Relaxed crystal structures

Mn3ZrS5 (Pmmm), relaxed in r2SCAN+rVV10:
{"group": "Pmmm", "cell": {"a": 3.494, "b": 3.664, "c": 13.948}, "sites": [["Mn", "1a", 0, 0, 0], ["Mn", "2s", 0.5, 0, 0.2777], ["Zr", "1g", 0, 0.5, 0.5], ["S", "1d", 0.5, 0, 0.5], ["S", "2r", 0, 0.5, 0.3132], ["S", "2s", 0.5, 0, 0.1077]]}

Mn3ZrS5 (C2/m), relaxed in r2SCAN+rVV10:
{"group": "C2/m", "cell": {"a": 6.337, "b": 18.174, "c": 6.33, "beta": 109.86}, "sites": [["Zr", "4g", 0, 0.3989, 0], ["Mn", "2a", 0, 0, 0], ["Mn", "2d", 0.5, 0, 0.5], ["Mn", "4g", 0, 0.2006, 0], ["Mn", "4h", 0, 0.3, 0.5], ["S", "4i", 0.2559, 0, 0.7563], ["S", "8j", 0.2528, 0.0995, 0.2472], ["S", "8j", 0.2535, 0.202, 0.7501]]}

Mn3ZrS5 (Cmcm), relaxed in r2SCAN+rVV10:
{"group": "Cmcm", "cell": {"a": 3.541, "b": 12.017, "c": 15.28}, "sites": [["Mn", "4a", 0, 0, 0], ["Mn", "8f", 0, 0.2643, 0.1011], ["Zr", "4c", 0, 0.5139, 0.25], ["S", "4c", 0, 0.1705, 0.25], ["S", "8f", 0, 0.3629, 0.5488], ["S", "8f", 0, 0.0838, 0.6482]]}

Mn3ZrS5 (C2/m), relaxed in r2SCAN+rVV10:
{"group": "C2/m", "cell": {"a": 12.037, "b": 3.566, "c": 14.982, "beta": 92.72}, "sites": [["Mn", "2a", 0, 0, 0], ["Mn", "2d", 0, 0.5, 0.5], ["Mn", "4i", 0.0289, 0, 0.2938], ["Mn", "4i", 0.7719, 0, 0.3959], ["Zr", "4i", 0.2634, 0, 0.1357], ["S", "4i", 0.347, 0, 0.9681], ["S", "4i", 0.9199, 0, 0.1467], ["S", "4i", 0.6729, 0, 0.2408], ["S", "4i", 0.4021, 0, 0.3468], ["S", "4i", 0.1348, 0, 0.4442]]}

Mn3ZrS5 (Cm), relaxed in r2SCAN+rVV10:
{"group": "Cm", "cell": {"a": 12.266, "b": 3.761, "c": 9.376, "beta": 121.25}, "sites": [["Zr", "2a", 0.2, 0, 0.3], ["Mn", "2a", 0.0113, 0, 0.5007], ["Mn", "2a", 0.4102, 0, 0.8176], ["Mn", "2a", 0.801, 0, 0.9591], ["S", "2a", 0.0099, 0, -0.0055], ["S", "2a", 0.8027, 0, 0.2136], ["S", "2a", 0.6083, 0, 0.3881], ["S", "2a", 0.4153, 0, 0.5724], ["S", "2a", 0.2066, 0, 0.7855]]}

Mn3ZrS5 (C2/m), relaxed in r2SCAN+rVV10:
{"group": "C2/m", "cell": {"a": 12.039, "b": 3.571, "c": 29.872, "beta": 92.96}, "sites": [["Mn", "4i", 0.8753, 0, 0.0248], ["Mn", "4i", 0.8976, 0, 0.1714], ["Mn", "4i", 0.9282, 0, 0.3182], ["Mn", "4i", 0.6715, 0, 0.3691], ["Mn", "4i", 0.4001, 0, 0.4212], ["Mn", "4i", 0.1333, 0, 0.4737], ["Zr", "4i", 0.6338, 0, 0.1021], ["Zr", "4i", 0.1621, 0, 0.2389], ["S", "2b", 0, 0.5, 0], ["S", "2d", 0, 0.5, 0.5], ["S", "4i", 0.228, 0, 0.0501], ["S", "4i", 0.9782, 0, 0.0985], ["S", "4i", 0.5519, 0, 0.1868], ["S", "4i", 0.2449, 0, 0.1545], ["S", "4i", 0.8185, 0, 0.2445], ["S", "4i", 0.5715, 0, 0.2915], ["S", "4i", 0.301, 0, 0.344], ["S", "4i", 0.0342, 0, 0.3942], ["S", "4i", 0.7666, 0, 0.4481]]}

Mn3ZrS5 (C2/m), relaxed in r2SCAN+rVV10:
{"group": "C2/m", "cell": {"a": 12.107, "b": 3.58, "c": 58.985, "beta": 93.88}, "sites": [["Mn", "2a", 0, 0, 0], ["Mn", "2c", 0, 0, 0.5], ["Mn", "4i", 0.0236, 0, 0.0715], ["Mn", "4i", 0.0473, 0, 0.143], ["Mn", "4i", 0.0701, 0, 0.2151], ["Mn", "4i", 0.1076, 0, 0.289], ["Mn", "4i", 0.8539, 0, 0.3148], ["Mn", "4i", 0.586, 0, 0.3409], ["Mn", "4i", 0.3218, 0, 0.3675], ["Mn", "4i", 0.0575, 0, 0.3941], ["Mn", "4i", 0.7931, 0, 0.4205], ["Mn", "4i", 0.5286, 0, 0.447], ["Mn", "4i", 0.2644, 0, 0.4735], ["Zr", "4i", 0.7591, 0, 0.0357], ["Zr", "4i", 0.2881, 0, 0.1072], ["Zr", "4i", 0.8057, 0, 0.1784], ["Zr", "4i", 0.3382, 0, 0.2484], ["S", "4i", 0.6483, 0, 0.9909], ["S", "4i", 0.1043, 0, 0.0357], ["S", "4i", 0.6779, 0, 0.0805], ["S", "4i", 0.3693, 0, 0.0623], ["S", "4i", 0.9429, 0, 0.1072], ["S", "4i", 0.6951, 0, 0.1338], ["S", "4i", 0.3987, 0, 0.1519], ["S", "4i", 0.1508, 0, 0.1788], ["S", "4i", 0.7282, 0, 0.2222], ["S", "4i", 0.4191, 0, 0.2051], ["S", "4i", 0.9944, 0, 0.2516], ["S", "4i", 0.7518, 0, 0.2753], ["S", "4i", 0.4836, 0, 0.3021], ["S", "4i", 0.2191, 0, 0.3273], ["S", "4i", 0.9538, 0, 0.3546], ["S", "4i", 0.6895, 0, 0.3806], ["S", "4i", 0.4252, 0, 0.4074], ["S", "4i", 0.1609, 0, 0.4337], ["S", "4i", 0.8965, 0, 0.4603], ["S", "4i", 0.6322, 0, 0.4867]]}

Mn3ZrS5 (P2/c), relaxed in r2SCAN+rVV10:
{"group": "P2/c", "cell": {"a": 6.33, "b": 36.475, "c": 6.322, "beta": 109.72}, "sites": [["Zr", "2e", 0, 0.0252, 0.25], ["Zr", "2e", 0, 0.1263, 0.25], ["Zr", "2e", 0, 0.9242, 0.25], ["Zr", "2e", 0, 0.8229, 0.25], ["Mn", "2e", 0, 0.2249, 0.25], ["Mn", "2e", 0, 0.3255, 0.25], ["Mn", "2e", 0, 0.4252, 0.25], ["Mn", "2e", 0, 0.5249, 0.25], ["Mn", "2e", 0, 0.6246, 0.25], ["Mn", "2e", 0, 0.7247, 0.25], ["Mn", "2f", 0.5, 0.2758, 0.25], ["Mn", "2f", 0.5, 0.3754, 0.25], ["Mn", "2f", 0.5, 0.4751, 0.25], ["Mn", "2f", 0.5, 0.5748, 0.25], ["Mn", "2f", 0.5, 0.6746, 0.25], ["Mn", "2f", 0.5, 0.7749, 0.25], ["S", "4g", 0.2423, 0.0253, -0.0023], ["S", "4g", 0.2415, 0.0759, 0.497], ["S", "4g", 0.2403, 0.1264, -0.0019], ["S", "4g", 0.2449, 0.1765, 0.5008], ["S", "4g", 0.2514, 0.2267, -0.0037], ["S", "4g", 0.2514, 0.2755, 0.4976], ["S", "4g", 0.2499, 0.3257, -0.0001], ["S", "4g", 0.25, 0.3753, 0.5002], ["S", "4g", 0.25, 0.4253, 0], ["S", "4g", 0.25, 0.475, 0.5]]}

Mn2ZrS4 (P4122), relaxed in r2SCAN+rVV10:
{"group": "P4_122", "cell": {"a": 7.435, "c": 10.462}, "sites": [["Mn", "4a", 0, 0.2461, 0], ["Zr", "4b", 0.5, 0.2331, 0], ["Mn", "4c", 0.2499, 0.2499, 0.375], ["S", "8d", 0.9905, 0.7526, 0.256], ["S", "8d", 0.5144, 0.2529, 0.2448]]}
